Relaxed crystal structures

Zr2OsAl3 (P63/mmc), relaxed in r2SCAN:
{"group": "P6_3/mmc", "cell": {"a": 5.27, "c": 8.521}, "sites": [["Zr", "4f", "1/3", "2/3", 0.0566], ["Os", "2a", 0, 0, 0], ["Al", "6h", 0.8341, 0.6682, 0.25]]}

Ta2OsAl3 (P63/mmc), relaxed in r2SCAN:
{"group": "P6_3/mmc", "cell": {"a": 5.092, "c": 8.181}, "sites": [["Ta", "4f", "1/3", "2/3", 0.0707], ["Os", "2a", 0, 0, 0], ["Al", "6h", 0.8315, 0.663, 0.25]]}

Hf2OsAl3 (P63/mmc), relaxed in r2SCAN:
{"group": "P6_3/mmc", "cell": {"a": 5.214, "c": 8.494}, "sites": [["Hf", "4f", "1/3", "2/3", 0.0563], ["Os", "2a", 0, 0, 0], ["Al", "6h", 0.8333, 0.6666, 0.25]]}

Ta2ReAl3 (P63/mmc), relaxed in r2SCAN:
{"group": "P6_3/mmc", "cell": {"a": 5.065, "c": 8.407}, "sites": [["Ta", "4f", "1/3", "2/3", 0.0659], ["Re", "2a", 0, 0, 0], ["Al", "6h", 0.8318, 0.6636, 0.25]]}

Zr2ReAl3 (P63/mmc), relaxed in r2SCAN:
{"group": "P6_3/mmc", "cell": {"a": 5.27, "c": 8.682}, "sites": [["Zr", "4f", "1/3", "2/3", 0.0522], ["Re", "2a", 0, 0, 0], ["Al", "6h", 0.8346, 0.6692, 0.25]]}

Nb2OsAl3 (P63/mmc), relaxed in LDA:
{"group": "P6_3/mmc", "cell": {"a": 5.089, "c": 8.025}, "sites": [["Nb", "4f", "1/3", "2/3", 0.0717], ["Os", "2a", 0, 0, 0], ["Al", "6h", 0.8312, 0.6624, 0.25]]}

Ta2PtAl3 (P63/mmc), relaxed in r2SCAN:
{"group": "P6_3/mmc", "cell": {"a": 5.164, "c": 7.997}, "sites": [["Ta", "4f", "1/3", "2/3", 0.0717], ["Pt", "2a", 0, 0, 0], ["Al", "6h", 0.8289, 0.6578, 0.25]]}

Ta2IrAl3 (R-3m), relaxed in r2SCAN:
{"group": "R-3m", "cell": {"a": 5.122, "c": 12.109}, "sites": [["Ta", "6c", 0, 0, 0.3785], ["Ir", "3a", 0, 0, 0], ["Al", "9d", 0.5, 0, 0.5]]}

Ta2IrAl3 (P4/mmm), relaxed in r2SCAN:
{"group": "P4/mmm", "cell": {"a": 2.891, "c": 11.16}, "sites": [["Ir", "1a", 0, 0, 0], ["Ta", "2g", 0, 0, 0.3176], ["Al", "2h", 0.5, 0.5, 0.1392], ["Al", "1d", 0.5, 0.5, 0.5]]}

Ta2IrAl3 (Cmcm), relaxed in r2SCAN:
{"group": "Cmcm", "cell": {"a": 5.145, "b": 8.598, "c": 8.285}, "sites": [["Ta", "8f", 0, 0.3409, 0.062], ["Ir", "4c", 0, 0.8366, 0.25], ["Al", "4a", 0, 0, 0], ["Al", "8g", 0.242, 0.591, 0.25]]}

Ta2IrAl3 (Pm), relaxed in r2SCAN:
{"group": "Pm", "cell": {"a": 5.083, "b": 8.163, "c": 8.822, "beta": 90.47}, "sites": [["Ta", "2c", 0, 0.1814, 0], ["Ta", "2c", 0.0033, 0.3166, 0.3331], ["Ta", "2c", 0.496, 0.3165, 0.8375], ["Ta", "2c", 0.4974, 0.1877, 0.5039], ["Ir", "1a", 0.002, 0, 0.5029], ["Ir", "1b", 0.7544, 0.5, 0.5823], ["Ir", "2c", 0.5023, 0.2493, 0.1751], ["Al", "1a", 0.2447, 0, 0.259], ["Al", "1a", 0.2567, 0, 0.7534], ["Al", "1a", 0.4986, 0, 0.0045], ["Al", "1a", 0.7421, 0, 0.7536], ["Al", "1a", 0.7547, 0, 0.2618], ["Al", "1b", 0.2478, 0.5, 0.0841], ["Al", "1b", 0.2666, 0.5, 0.5835], ["Al", "1b", 0.5042, 0.5, 0.3415], ["Al", "1b", 0.7508, 0.5, 0.084], ["Al", "1b", 0.9905, 0.5, 0.8382], ["Al", "2c", 0.9977, 0.2511, 0.6611]]}
